Relaxed structures from a DFT study of an adlayer of atomic I on Al-terminated RuAl(100)

They can include metastable forms and reference structures, such as a clean host or a free molecule. Learned potentials proposed many of the starting structures, and made any amorphous part.

A slab (Al48I3Ru36), relaxed in rev-vdW-DF2 with the first 48 atoms held:
87
Lattice="10.7907 0 0 -4.1503 9.9606 0 0 0 25" pbc="T T F"
Al 0 0 6
Al 4.15 0.83 6
Al 8.3 1.66 6
Al 1.66 2.49 6
Al 5.81 3.32 6
Al -0.83 4.15 6
Al 3.32 4.98 6
Al 7.471 5.81 6
Al 0.83 6.64 6
Al 4.98 7.471 6
Al -1.66 8.3 6
Al 2.49 9.131 6
Ru 2.075 0.415 7.496
Ru 6.225 1.245 7.496
Ru -0.415 2.075 7.496
Ru 3.735 2.905 7.496
Ru 7.886 3.735 7.496
Ru 1.245 4.565 7.496
Ru 5.395 5.395 7.496
Ru -1.245 6.225 7.496
Ru 2.905 7.056 7.496
Ru 7.055 7.886 7.496
Ru 0.415 8.716 7.496
Ru 4.565 9.546 7.496
Al 0 0 8.993
Al 4.15 0.83 8.993
Al 8.3 1.66 8.993
Al 1.66 2.49 8.993
Al 5.81 3.32 8.993
Al -0.83 4.15 8.993
Al 3.32 4.98 8.993
Al 7.471 5.81 8.993
Al 0.83 6.64 8.993
Al 4.98 7.471 8.993
Al -1.66 8.3 8.993
Al 2.49 9.131 8.993
Ru 2.075 0.415 10.489
Ru 6.225 1.245 10.489
Ru -0.415 2.075 10.489
Ru 3.735 2.905 10.489
Ru 7.886 3.735 10.489
Ru 1.245 4.565 10.489
Ru 5.395 5.395 10.489
Ru -1.245 6.225 10.489
Ru 2.905 7.056 10.489
Ru 7.055 7.886 10.489
Ru 0.415 8.716 10.489
Ru 4.565 9.546 10.489
Al 4.156 0.836 11.982
Al 8.281 1.657 11.97
Al 1.674 2.495 11.978
Al 5.797 3.315 11.978
Al -0.811 4.153 11.97
Al 3.314 4.974 11.982
Al 7.451 5.834 11.971
Al 0.825 6.63 11.982
Al 4.988 7.472 11.999
Al -1.668 8.299 11.999
Al 2.495 9.141 11.982
Al -4.131 9.937 11.971
Ru -0.417 2.07 13.463
Ru 3.735 2.905 13.532
Ru 7.888 3.74 13.463
Ru -1.249 6.202 13.498
Ru 2.882 7.059 13.509
Ru 0.439 8.712 13.509
Ru 4.569 9.569 13.498
Ru 2.088 0.393 13.566
Ru 6.254 1.234 13.594
Ru 1.217 4.576 13.594
Ru 5.382 5.418 13.566
Ru 7.056 7.886 13.591
Al 10.775 0.013 14.792
Al 4.166 0.817 14.804
Al 1.645 2.479 14.788
Al 5.826 3.331 14.788
Al 3.304 4.994 14.804
Al 7.487 5.797 14.792
Al 8.34 1.697 14.891
Al -0.869 4.113 14.89
Al 0.782 6.668 14.903
Al 4.939 7.518 14.912
Al -1.619 8.253 14.913
Al 2.538 9.103 14.904
I 9.131 2.905 17.358
I -0.5 7.51 17.38
I 3.815 8.263 17.379

A slab (Al48I4Ru36), relaxed in rev-vdW-DF2 with the first 48 atoms held:
88
Lattice="10.7907 0 0 -4.1503 9.9606 0 0 0 25" pbc="T T F"
Al 0 0 6
Al 4.15 0.83 6
Al 8.3 1.66 6
Al 1.66 2.49 6
Al 5.81 3.32 6
Al -0.83 4.15 6
Al 3.32 4.98 6
Al 7.471 5.81 6
Al 0.83 6.64 6
Al 4.98 7.471 6
Al -1.66 8.3 6
Al 2.49 9.131 6
Ru 2.075 0.415 7.496
Ru 6.225 1.245 7.496
Ru -0.415 2.075 7.496
Ru 3.735 2.905 7.496
Ru 7.886 3.735 7.496
Ru 1.245 4.565 7.496
Ru 5.395 5.395 7.496
Ru -1.245 6.225 7.496
Ru 2.905 7.056 7.496
Ru 7.055 7.886 7.496
Ru 0.415 8.716 7.496
Ru 4.565 9.546 7.496
Al 0 0 8.993
Al 4.15 0.83 8.993
Al 8.3 1.66 8.993
Al 1.66 2.49 8.993
Al 5.81 3.32 8.993
Al -0.83 4.15 8.993
Al 3.32 4.98 8.993
Al 7.471 5.81 8.993
Al 0.83 6.64 8.993
Al 4.98 7.471 8.993
Al -1.66 8.3 8.993
Al 2.49 9.131 8.993
Ru 2.075 0.415 10.489
Ru 6.225 1.245 10.489
Ru -0.415 2.075 10.489
Ru 3.735 2.905 10.489
Ru 7.886 3.735 10.489
Ru 1.245 4.565 10.489
Ru 5.395 5.395 10.489
Ru -1.245 6.225 10.489
Ru 2.905 7.056 10.489
Ru 7.055 7.886 10.489
Ru 0.415 8.716 10.489
Ru 4.565 9.546 10.489
Al 4.144 0.859 11.978
Al 8.316 1.627 11.968
Al 1.671 2.506 12
Al 5.774 3.322 11.968
Al -0.801 4.155 11.978
Al 3.309 4.963 12.013
Al 7.464 5.839 11.978
Al 0.846 6.607 11.968
Al 4.991 7.487 12
Al -1.697 8.302 11.968
Al 2.519 9.135 11.978
Al 6.629 9.943 12.013
Ru 7.887 3.737 13.449
Ru 0.416 8.717 13.449
Ru 2.089 0.42 13.507
Ru 6.226 1.246 13.473
Ru -0.416 2.09 13.507
Ru 5.41 5.401 13.507
Ru -1.244 6.227 13.473
Ru 2.905 7.071 13.507
Ru 3.712 2.899 13.627
Ru 1.248 4.542 13.627
Ru 7.033 7.879 13.627
Ru 4.568 9.522 13.627
Al 8.295 1.674 14.765
Al 5.825 3.32 14.765
Al 0.824 6.654 14.765
Al -1.645 8.301 14.765
Al 0.029 0.044 14.927
Al 4.187 0.801 14.892
Al -0.871 4.173 14.892
Al 3.349 5.024 14.927
Al 7.507 5.781 14.892
Al 2.449 9.153 14.892
Al 1.627 2.441 14.956
Al 4.948 7.421 14.956
I 8.655 4.889 17.336
I 1.185 9.868 17.336
I 0.823 1.236 17.388
I 4.143 6.217 17.388

A slab (Al48I4Ru36), relaxed in rev-vdW-DF2 with the first 48 atoms held:
88
Lattice="10.7907 0 0 -4.1503 9.9606 0 0 0 25" pbc="T T F"
Al 0 0 6
Al 4.15 0.83 6
Al 8.3 1.66 6
Al 1.66 2.49 6
Al 5.81 3.32 6
Al -0.83 4.15 6
Al 3.32 4.98 6
Al 7.471 5.81 6
Al 0.83 6.64 6
Al 4.98 7.471 6
Al -1.66 8.3 6
Al 2.49 9.131 6
Ru 2.075 0.415 7.496
Ru 6.225 1.245 7.496
Ru -0.415 2.075 7.496
Ru 3.735 2.905 7.496
Ru 7.886 3.735 7.496
Ru 1.245 4.565 7.496
Ru 5.395 5.395 7.496
Ru -1.245 6.225 7.496
Ru 2.905 7.056 7.496
Ru 7.055 7.886 7.496
Ru 0.415 8.716 7.496
Ru 4.565 9.546 7.496
Al 0 0 8.993
Al 4.15 0.83 8.993
Al 8.3 1.66 8.993
Al 1.66 2.49 8.993
Al 5.81 3.32 8.993
Al -0.83 4.15 8.993
Al 3.32 4.98 8.993
Al 7.471 5.81 8.993
Al 0.83 6.64 8.993
Al 4.98 7.471 8.993
Al -1.66 8.3 8.993
Al 2.49 9.131 8.993
Ru 2.075 0.415 10.489
Ru 6.225 1.245 10.489
Ru -0.415 2.075 10.489
Ru 3.735 2.905 10.489
Ru 7.886 3.735 10.489
Ru 1.245 4.565 10.489
Ru 5.395 5.395 10.489
Ru -1.245 6.225 10.489
Ru 2.905 7.056 10.489
Ru 7.055 7.886 10.489
Ru 0.415 8.716 10.489
Ru 4.565 9.546 10.489
Al 10.78 0.005 11.984
Al 4.148 0.826 11.978
Al 8.324 1.645 11.994
Al 1.632 2.508 12
Al 5.81 3.32 11.954
Al -0.802 4.133 12
Al 3.297 4.996 11.994
Al 7.473 5.814 11.978
Al 0.841 6.636 11.984
Al 4.992 7.465 11.977
Al -1.66 8.301 11.974
Al 2.478 9.136 11.977
Ru 2.068 0.421 13.474
Ru 6.211 1.249 13.493
Ru 3.724 2.932 13.494
Ru 7.896 3.709 13.494
Ru 5.41 5.391 13.493
Ru -1.238 6.22 13.474
Ru 2.909 7.088 13.508
Ru 4.561 9.513 13.508
Ru -0.424 2.086 13.634
Ru 1.254 4.554 13.634
Ru 7.043 7.856 13.591
Ru 0.427 8.745 13.591
Al 5.81 3.32 14.751
Al 0.834 6.651 14.796
Al -1.66 8.301 14.776
Al 6.637 9.95 14.796
Al 4.115 0.882 14.883
Al 8.266 1.614 14.902
Al 1.698 2.457 14.934
Al -0.868 4.184 14.934
Al 3.355 5.027 14.902
Al 7.506 5.758 14.883
Al 4.955 7.422 14.912
Al 2.516 9.179 14.912
I 7.46 0.491 17.356
I 2.939 1.635 17.357
I 8.682 5.006 17.357
I 4.162 6.148 17.356

A slab (Al48I4Ru36), relaxed in rev-vdW-DF2 with the first 48 atoms held:
88
Lattice="10.7907 0 0 -4.1503 9.9606 0 0 0 25" pbc="T T F"
Al 0 0 6
Al 4.15 0.83 6
Al 8.3 1.66 6
Al 1.66 2.49 6
Al 5.81 3.32 6
Al -0.83 4.15 6
Al 3.32 4.98 6
Al 7.471 5.81 6
Al 0.83 6.64 6
Al 4.98 7.471 6
Al -1.66 8.3 6
Al 2.49 9.131 6
Ru 2.075 0.415 7.496
Ru 6.225 1.245 7.496
Ru -0.415 2.075 7.496
Ru 3.735 2.905 7.496
Ru 7.886 3.735 7.496
Ru 1.245 4.565 7.496
Ru 5.395 5.395 7.496
Ru -1.245 6.225 7.496
Ru 2.905 7.056 7.496
Ru 7.055 7.886 7.496
Ru 0.415 8.716 7.496
Ru 4.565 9.546 7.496
Al 0 0 8.993
Al 4.15 0.83 8.993
Al 8.3 1.66 8.993
Al 1.66 2.49 8.993
Al 5.81 3.32 8.993
Al -0.83 4.15 8.993
Al 3.32 4.98 8.993
Al 7.471 5.81 8.993
Al 0.83 6.64 8.993
Al 4.98 7.471 8.993
Al -1.66 8.3 8.993
Al 2.49 9.131 8.993
Ru 2.075 0.415 10.489
Ru 6.225 1.245 10.489
Ru -0.415 2.075 10.489
Ru 3.735 2.905 10.489
Ru 7.886 3.735 10.489
Ru 1.245 4.565 10.489
Ru 5.395 5.395 10.489
Ru -1.245 6.225 10.489
Ru 2.905 7.056 10.489
Ru 7.055 7.886 10.489
Ru 0.415 8.716 10.489
Ru 4.565 9.546 10.489
Al 4.147 0.837 11.977
Al 8.316 1.642 11.962
Al 1.655 2.503 11.988
Al 5.786 3.325 11.975
Al -0.816 4.155 11.985
Al 3.314 4.974 11.994
Al 7.459 5.83 11.988
Al 0.832 6.63 11.974
Al 5.004 7.468 11.999
Al -1.677 8.306 11.979
Al 2.499 9.129 11.964
Al 6.643 9.945 12.006
Ru 2.094 0.43 13.51
Ru 6.229 1.25 13.458
Ru -0.419 2.093 13.502
Ru 3.704 2.919 13.542
Ru 7.863 3.729 13.49
Ru 5.413 5.369 13.543
Ru -1.248 6.226 13.474
Ru 2.911 7.053 13.472
Ru 1.244 4.548 13.628
Ru 7.041 7.877 13.629
Ru 0.415 8.739 13.554
Ru 4.593 9.524 13.583
Al 8.297 1.663 14.761
Al 0.828 6.65 14.778
Al -1.661 8.301 14.793
Al 2.504 9.137 14.771
Al 0.035 0.046 14.921
Al 4.18 0.878 14.895
Al 1.628 2.448 14.929
Al 5.786 3.278 14.885
Al -0.882 4.169 14.895
Al 3.347 5.019 14.912
Al 7.507 5.779 14.911
Al 4.952 7.415 14.937
I 5.107 1.996 17.339
I 0.773 1.214 17.375
I 8.708 4.943 17.35
I 4.102 6.313 17.378

A slab (Al48I4Ru36), relaxed in rev-vdW-DF2 with the first 48 atoms held:
88
Lattice="10.7907 0 0 -4.1503 9.9606 0 0 0 25" pbc="T T F"
Al 0 0 6
Al 4.15 0.83 6
Al 8.3 1.66 6
Al 1.66 2.49 6
Al 5.81 3.32 6
Al -0.83 4.15 6
Al 3.32 4.98 6
Al 7.471 5.81 6
Al 0.83 6.64 6
Al 4.98 7.471 6
Al -1.66 8.3 6
Al 2.49 9.131 6
Ru 2.075 0.415 7.496
Ru 6.225 1.245 7.496
Ru -0.415 2.075 7.496
Ru 3.735 2.905 7.496
Ru 7.886 3.735 7.496
Ru 1.245 4.565 7.496
Ru 5.395 5.395 7.496
Ru -1.245 6.225 7.496
Ru 2.905 7.056 7.496
Ru 7.055 7.886 7.496
Ru 0.415 8.716 7.496
Ru 4.565 9.546 7.496
Al 0 0 8.993
Al 4.15 0.83 8.993
Al 8.3 1.66 8.993
Al 1.66 2.49 8.993
Al 5.81 3.32 8.993
Al -0.83 4.15 8.993
Al 3.32 4.98 8.993
Al 7.471 5.81 8.993
Al 0.83 6.64 8.993
Al 4.98 7.471 8.993
Al -1.66 8.3 8.993
Al 2.49 9.131 8.993
Ru 2.075 0.415 10.489
Ru 6.225 1.245 10.489
Ru -0.415 2.075 10.489
Ru 3.735 2.905 10.489
Ru 7.886 3.735 10.489
Ru 1.245 4.565 10.489
Ru 5.395 5.395 10.489
Ru -1.245 6.225 10.489
Ru 2.905 7.056 10.489
Ru 7.055 7.886 10.489
Ru 0.415 8.716 10.489
Ru 4.565 9.546 10.489
Al -0.01 0.042 11.98
Al 4.16 0.788 11.98
Al 8.319 1.676 12.007
Al 1.617 2.483 11.98
Al 5.846 3.331 11.966
Al -0.837 4.127 12.007
Al 3.316 5.018 11.966
Al 7.474 5.773 11.966
Al 0.837 6.663 12.007
Al 4.945 7.46 11.966
Al -1.617 8.308 11.98
Al 2.472 9.115 12.007
Ru 3.734 2.903 13.417
Ru 7.057 7.888 13.417
Ru 2.075 0.415 13.472
Ru 6.21 1.241 13.5
Ru 1.247 4.55 13.5
Ru 5.395 5.395 13.534
Ru -1.247 6.241 13.5
Ru 4.581 9.55 13.501
Ru 7.915 3.716 13.597
Ru 2.876 7.075 13.597
Ru -0.412 2.073 13.669
Ru 0.412 8.717 13.669
Al 5.8 3.303 14.771
Al 3.309 4.964 14.771
Al 7.482 5.827 14.771
Al 4.991 7.487 14.771
Al 4.108 0.87 14.89
Al 8.27 1.608 14.942
Al 1.713 2.466 14.89
Al -0.794 4.199 14.942
Al 0.794 6.592 14.942
Al -1.713 8.325 14.89
Al 2.521 9.182 14.942
Al -4.108 9.921 14.89
I 3.187 2.081 17.312
I -3.184 8.709 17.312
I 7.47 0.415 17.387
I 0 5.395 17.387

A slab (Al48I5Ru36), relaxed in rev-vdW-DF2 with the first 48 atoms held:
89
Lattice="10.7907 0 0 -4.1503 9.9606 0 0 0 25" pbc="T T F"
Al 0 0 6
Al 4.15 0.83 6
Al 8.3 1.66 6
Al 1.66 2.49 6
Al 5.81 3.32 6
Al -0.83 4.15 6
Al 3.32 4.98 6
Al 7.471 5.81 6
Al 0.83 6.64 6
Al 4.98 7.471 6
Al -1.66 8.3 6
Al 2.49 9.131 6
Ru 2.075 0.415 7.496
Ru 6.225 1.245 7.496
Ru -0.415 2.075 7.496
Ru 3.735 2.905 7.496
Ru 7.886 3.735 7.496
Ru 1.245 4.565 7.496
Ru 5.395 5.395 7.496
Ru -1.245 6.225 7.496
Ru 2.905 7.056 7.496
Ru 7.055 7.886 7.496
Ru 0.415 8.716 7.496
Ru 4.565 9.546 7.496
Al 0 0 8.993
Al 4.15 0.83 8.993
Al 8.3 1.66 8.993
Al 1.66 2.49 8.993
Al 5.81 3.32 8.993
Al -0.83 4.15 8.993
Al 3.32 4.98 8.993
Al 7.471 5.81 8.993
Al 0.83 6.64 8.993
Al 4.98 7.471 8.993
Al -1.66 8.3 8.993
Al 2.49 9.131 8.993
Ru 2.075 0.415 10.489
Ru 6.225 1.245 10.489
Ru -0.415 2.075 10.489
Ru 3.735 2.905 10.489
Ru 7.886 3.735 10.489
Ru 1.245 4.565 10.489
Ru 5.395 5.395 10.489
Ru -1.245 6.225 10.489
Ru 2.905 7.056 10.489
Ru 7.055 7.886 10.489
Ru 0.415 8.716 10.489
Ru 4.565 9.546 10.489
Al -0.014 0.033 11.988
Al 4.157 0.803 11.986
Al 8.325 1.66 12.014
Al 1.624 2.49 11.988
Al 5.841 3.316 11.957
Al -0.82 4.128 12.014
Al 3.306 5.009 11.969
Al 7.486 5.784 11.957
Al 0.823 6.652 11.998
Al 4.948 7.473 11.969
Al -1.633 8.305 11.986
Al 2.476 9.133 11.998
Ru 7.03 7.877 13.45
Ru 2.075 0.415 13.468
Ru 6.212 1.243 13.495
Ru 3.733 2.932 13.45
Ru 1.276 4.559 13.534
Ru 5.395 5.396 13.46
Ru -1.248 6.239 13.495
Ru 2.865 7.082 13.534
Ru 4.583 9.519 13.534
Ru 7.918 3.713 13.586
Ru -0.406 2.069 13.67
Ru 0.413 8.717 13.667
Al 5.805 3.319 14.753
Al 7.469 5.816 14.753
Al 4.112 0.879 14.889
Al 8.272 1.603 14.941
Al 1.717 2.465 14.903
Al -0.789 4.198 14.941
Al 3.345 5.023 14.876
Al 0.792 6.592 14.931
Al 4.95 7.431 14.876
Al -1.721 8.317 14.889
Al 2.52 9.184 14.93
Al -4.105 9.917 14.903
I 3.212 1.999 17.304
I 4.228 6.174 17.298
I -3.099 8.717 17.304
I 7.47 0.481 17.375
I -0.062 5.37 17.375

A slab (Al48I5Ru36), relaxed in rev-vdW-DF2 with the first 48 atoms held:
89
Lattice="10.7907 0 0 -4.1503 9.9606 0 0 0 25" pbc="T T F"
Al 0 0 6
Al 4.15 0.83 6
Al 8.3 1.66 6
Al 1.66 2.49 6
Al 5.81 3.32 6
Al -0.83 4.15 6
Al 3.32 4.98 6
Al 7.471 5.81 6
Al 0.83 6.64 6
Al 4.98 7.471 6
Al -1.66 8.3 6
Al 2.49 9.131 6
Ru 2.075 0.415 7.496
Ru 6.225 1.245 7.496
Ru -0.415 2.075 7.496
Ru 3.735 2.905 7.496
Ru 7.886 3.735 7.496
Ru 1.245 4.565 7.496
Ru 5.395 5.395 7.496
Ru -1.245 6.225 7.496
Ru 2.905 7.056 7.496
Ru 7.055 7.886 7.496
Ru 0.415 8.716 7.496
Ru 4.565 9.546 7.496
Al 0 0 8.993
Al 4.15 0.83 8.993
Al 8.3 1.66 8.993
Al 1.66 2.49 8.993
Al 5.81 3.32 8.993
Al -0.83 4.15 8.993
Al 3.32 4.98 8.993
Al 7.471 5.81 8.993
Al 0.83 6.64 8.993
Al 4.98 7.471 8.993
Al -1.66 8.3 8.993
Al 2.49 9.131 8.993
Ru 2.075 0.415 10.489
Ru 6.225 1.245 10.489
Ru -0.415 2.075 10.489
Ru 3.735 2.905 10.489
Ru 7.886 3.735 10.489
Ru 1.245 4.565 10.489
Ru 5.395 5.395 10.489
Ru -1.245 6.225 10.489
Ru 2.905 7.056 10.489
Ru 7.055 7.886 10.489
Ru 0.415 8.716 10.489
Ru 4.565 9.546 10.489
Al 0.004 0.023 11.985
Al 4.153 0.808 12.005
Al 8.291 1.682 11.996
Al 1.671 2.458 11.968
Al 5.834 3.32 11.997
Al -0.855 4.154 11.983
Al 3.34 4.993 11.985
Al 7.484 5.789 11.984
Al 0.852 6.644 11.974
Al 4.947 7.469 11.968
Al -1.665 8.322 11.974
Al 2.469 9.124 12.005
Ru -0.418 2.107 13.487
Ru 3.751 2.883 13.509
Ru 1.275 4.554 13.461
Ru 5.426 5.404 13.487
Ru -1.236 6.239 13.472
Ru 7.034 7.909 13.462
Ru 0.386 8.672 13.528
Ru 4.538 9.552 13.508
Ru 2.076 0.386 13.612
Ru 6.238 1.264 13.553
Ru 2.878 7.045 13.612
Ru 7.891 3.744 13.652
Al 1.657 2.491 14.772
Al 4.983 7.468 14.771
Al 10.745 0.046 14.886
Al 4.185 0.784 14.911
Al 8.346 1.648 14.928
Al 5.782 3.357 14.928
Al -0.789 4.193 14.889
Al 3.38 4.956 14.885
Al 7.495 5.865 14.889
Al 0.8 6.577 14.906
Al -1.707 8.248 14.907
Al 2.434 9.145 14.911
I 9.572 0.822 17.34
I 4.55 4.175 17.34
I 0.322 5.083 17.31
I -2.891 7.238 17.311
I 1.182 9.868 17.354

A slab (Al48I5Ru36), relaxed in rev-vdW-DF2 with the first 48 atoms held:
89
Lattice="10.7907 0 0 -4.1503 9.9606 0 0 0 25" pbc="T T F"
Al 0 0 6
Al 4.15 0.83 6
Al 8.3 1.66 6
Al 1.66 2.49 6
Al 5.81 3.32 6
Al -0.83 4.15 6
Al 3.32 4.98 6
Al 7.471 5.81 6
Al 0.83 6.64 6
Al 4.98 7.471 6
Al -1.66 8.3 6
Al 2.49 9.131 6
Ru 2.075 0.415 7.496
Ru 6.225 1.245 7.496
Ru -0.415 2.075 7.496
Ru 3.735 2.905 7.496
Ru 7.886 3.735 7.496
Ru 1.245 4.565 7.496
Ru 5.395 5.395 7.496
Ru -1.245 6.225 7.496
Ru 2.905 7.056 7.496
Ru 7.055 7.886 7.496
Ru 0.415 8.716 7.496
Ru 4.565 9.546 7.496
Al 0 0 8.993
Al 4.15 0.83 8.993
Al 8.3 1.66 8.993
Al 1.66 2.49 8.993
Al 5.81 3.32 8.993
Al -0.83 4.15 8.993
Al 3.32 4.98 8.993
Al 7.471 5.81 8.993
Al 0.83 6.64 8.993
Al 4.98 7.471 8.993
Al -1.66 8.3 8.993
Al 2.49 9.131 8.993
Ru 2.075 0.415 10.489
Ru 6.225 1.245 10.489
Ru -0.415 2.075 10.489
Ru 3.735 2.905 10.489
Ru 7.886 3.735 10.489
Ru 1.245 4.565 10.489
Ru 5.395 5.395 10.489
Ru -1.245 6.225 10.489
Ru 2.905 7.056 10.489
Ru 7.055 7.886 10.489
Ru 0.415 8.716 10.489
Ru 4.565 9.546 10.489
Al 0.023 0.004 11.987
Al 4.141 0.829 12.005
Al 8.285 1.69 11.987
Al 1.675 2.46 11.987
Al 5.82 3.322 12.005
Al -0.853 4.146 11.987
Al 3.346 4.984 11.989
Al 7.487 5.789 11.986
Al 0.847 6.648 11.961
Al 4.963 7.463 11.961
Al -1.677 8.322 11.986
Al 2.464 9.126 11.989
Ru 6.234 1.264 13.548
Ru -0.415 2.075 13.469
Ru 3.727 2.886 13.548
Ru 1.277 4.561 13.462
Ru 5.432 5.406 13.495
Ru -1.233 6.216 13.486
Ru 7.043 7.895 13.486
Ru 0.378 8.705 13.495
Ru 4.533 9.55 13.462
Ru 2.905 7.056 13.594
Ru 2.074 0.41 13.653
Ru 7.887 3.74 13.653
Al 0.812 6.628 14.776
Al 4.999 7.483 14.776
Al 10.743 0.014 14.889
Al 4.183 0.797 14.931
Al 8.35 1.631 14.893
Al 1.611 2.519 14.893
Al 5.777 3.353 14.931
Al -0.782 4.136 14.889
Al 3.385 4.964 14.889
Al 7.507 5.861 14.914
Al -1.696 8.25 14.914
Al 2.425 9.147 14.889
I 9.459 0.341 17.308
I 0.5 3.808 17.308
I 4.65 4.242 17.348
I -2.49 7.055 17.346
I 1.158 9.871 17.348

A slab (Al48I5Ru36), relaxed in rev-vdW-DF2 with the first 48 atoms held:
89
Lattice="10.7907 0 0 -4.1503 9.9606 0 0 0 25" pbc="T T F"
Al 0 0 6
Al 4.15 0.83 6
Al 8.3 1.66 6
Al 1.66 2.49 6
Al 5.81 3.32 6
Al -0.83 4.15 6
Al 3.32 4.98 6
Al 7.471 5.81 6
Al 0.83 6.64 6
Al 4.98 7.471 6
Al -1.66 8.3 6
Al 2.49 9.131 6
Ru 2.075 0.415 7.496
Ru 6.225 1.245 7.496
Ru -0.415 2.075 7.496
Ru 3.735 2.905 7.496
Ru 7.886 3.735 7.496
Ru 1.245 4.565 7.496
Ru 5.395 5.395 7.496
Ru -1.245 6.225 7.496
Ru 2.905 7.056 7.496
Ru 7.055 7.886 7.496
Ru 0.415 8.716 7.496
Ru 4.565 9.546 7.496
Al 0 0 8.993
Al 4.15 0.83 8.993
Al 8.3 1.66 8.993
Al 1.66 2.49 8.993
Al 5.81 3.32 8.993
Al -0.83 4.15 8.993
Al 3.32 4.98 8.993
Al 7.471 5.81 8.993
Al 0.83 6.64 8.993
Al 4.98 7.471 8.993
Al -1.66 8.3 8.993
Al 2.49 9.131 8.993
Ru 2.075 0.415 10.489
Ru 6.225 1.245 10.489
Ru -0.415 2.075 10.489
Ru 3.735 2.905 10.489
Ru 7.886 3.735 10.489
Ru 1.245 4.565 10.489
Ru 5.395 5.395 10.489
Ru -1.245 6.225 10.489
Ru 2.905 7.056 10.489
Ru 7.055 7.886 10.489
Ru 0.415 8.716 10.489
Ru 4.565 9.546 10.489
Al 5.817 3.324 11.948
Al 10.78 0.016 11.997
Al 4.152 0.812 11.979
Al 8.332 1.638 11.998
Al 1.619 2.506 11.997
Al -0.802 4.136 12.014
Al 3.298 5.006 11.986
Al 7.485 5.798 11.971
Al 0.829 6.64 11.99
Al 4.973 7.467 11.969
Al -1.646 8.305 11.989
Al 2.475 9.138 11.987
Ru 2.07 0.424 13.47
Ru 6.214 1.251 13.484
Ru 3.726 2.937 13.453
Ru 7.9 3.699 13.488
Ru 5.412 5.398 13.497
Ru -1.249 6.241 13.507
Ru 2.898 7.093 13.502
Ru 7.04 7.851 13.5
Ru 4.584 9.51 13.53
Ru 1.256 4.556 13.625
Ru 0.408 8.742 13.634
Ru -0.418 2.065 13.661
Al 5.81 3.316 14.743
Al 0.829 6.644 14.809
Al 4.115 0.891 14.881
Al 8.269 1.604 14.916
Al 1.71 2.457 14.92
Al -0.865 4.174 14.939
Al 3.35 5.034 14.892
Al 7.505 5.758 14.866
Al 4.959 7.433 14.898
Al -1.721 8.334 14.889
Al 2.519 9.187 14.916
Al -4.115 9.92 14.914
I 3.288 1.999 17.305
I 8.713 4.878 17.343
I 4.14 6.195 17.32
I -3.199 8.886 17.32
I 7.453 0.489 17.35

A slab (Al48I6Ru36), relaxed in rev-vdW-DF2 with the first 48 atoms held:
90
Lattice="10.7907 0 0 -4.1503 9.9606 0 0 0 25" pbc="T T F"
Al 0 0 6
Al 4.15 0.83 6
Al 8.3 1.66 6
Al 1.66 2.49 6
Al 5.81 3.32 6
Al -0.83 4.15 6
Al 3.32 4.98 6
Al 7.471 5.81 6
Al 0.83 6.64 6
Al 4.98 7.471 6
Al -1.66 8.3 6
Al 2.49 9.131 6
Ru 2.075 0.415 7.496
Ru 6.225 1.245 7.496
Ru -0.415 2.075 7.496
Ru 3.735 2.905 7.496
Ru 7.886 3.735 7.496
Ru 1.245 4.565 7.496
Ru 5.395 5.395 7.496
Ru -1.245 6.225 7.496
Ru 2.905 7.056 7.496
Ru 7.055 7.886 7.496
Ru 0.415 8.716 7.496
Ru 4.565 9.546 7.496
Al 0 0 8.993
Al 4.15 0.83 8.993
Al 8.3 1.66 8.993
Al 1.66 2.49 8.993
Al 5.81 3.32 8.993
Al -0.83 4.15 8.993
Al 3.32 4.98 8.993
Al 7.471 5.81 8.993
Al 0.83 6.64 8.993
Al 4.98 7.471 8.993
Al -1.66 8.3 8.993
Al 2.49 9.131 8.993
Ru 2.075 0.415 10.489
Ru 6.225 1.245 10.489
Ru -0.415 2.075 10.489
Ru 3.735 2.905 10.489
Ru 7.886 3.735 10.489
Ru 1.245 4.565 10.489
Ru 5.395 5.395 10.489
Ru -1.245 6.225 10.489
Ru 2.905 7.056 10.489
Ru 7.055 7.886 10.489
Ru 0.415 8.716 10.489
Ru 4.565 9.546 10.489
Al 10.781 0.019 11.994
Al 4.16 0.811 11.994
Al 8.323 1.637 11.999
Al 1.639 2.492 11.994
Al 5.83 3.318 11.963
Al -0.8 4.138 11.999
Al 3.31 4.998 11.963
Al 7.48 5.793 11.963
Al 0.8 6.653 11.999
Al 4.96 7.473 11.963
Al -1.639 8.299 11.994
Al 2.467 9.154 11.999
Ru 2.075 0.415 13.469
Ru 6.212 1.282 13.519
Ru 3.758 2.94 13.48
Ru 7.935 3.702 13.495
Ru 1.284 4.567 13.519
Ru 5.395 5.395 13.456
Ru -1.284 6.223 13.519
Ru 2.855 7.089 13.495
Ru 7.032 7.851 13.48
Ru 4.578 9.509 13.519
Ru -0.413 2.074 13.67
Ru 0.413 8.717 13.67
Al 4.114 0.881 14.897
Al 8.275 1.589 14.925
Al 1.721 2.477 14.897
Al 5.848 3.365 14.864
Al -0.774 4.201 14.925
Al 3.347 5.032 14.864
Al 7.443 5.758 14.864
Al 0.774 6.589 14.925
Al 4.942 7.425 14.864
Al -1.721 8.314 14.897
Al 2.516 9.202 14.924
Al -4.115 9.91 14.897
I 6.947 4.36 17.245
I 3.846 6.428 17.246
I 3.15 2.029 17.299
I -3.15 8.762 17.299
I 7.469 0.413 17.351
I 0.001 5.397 17.351
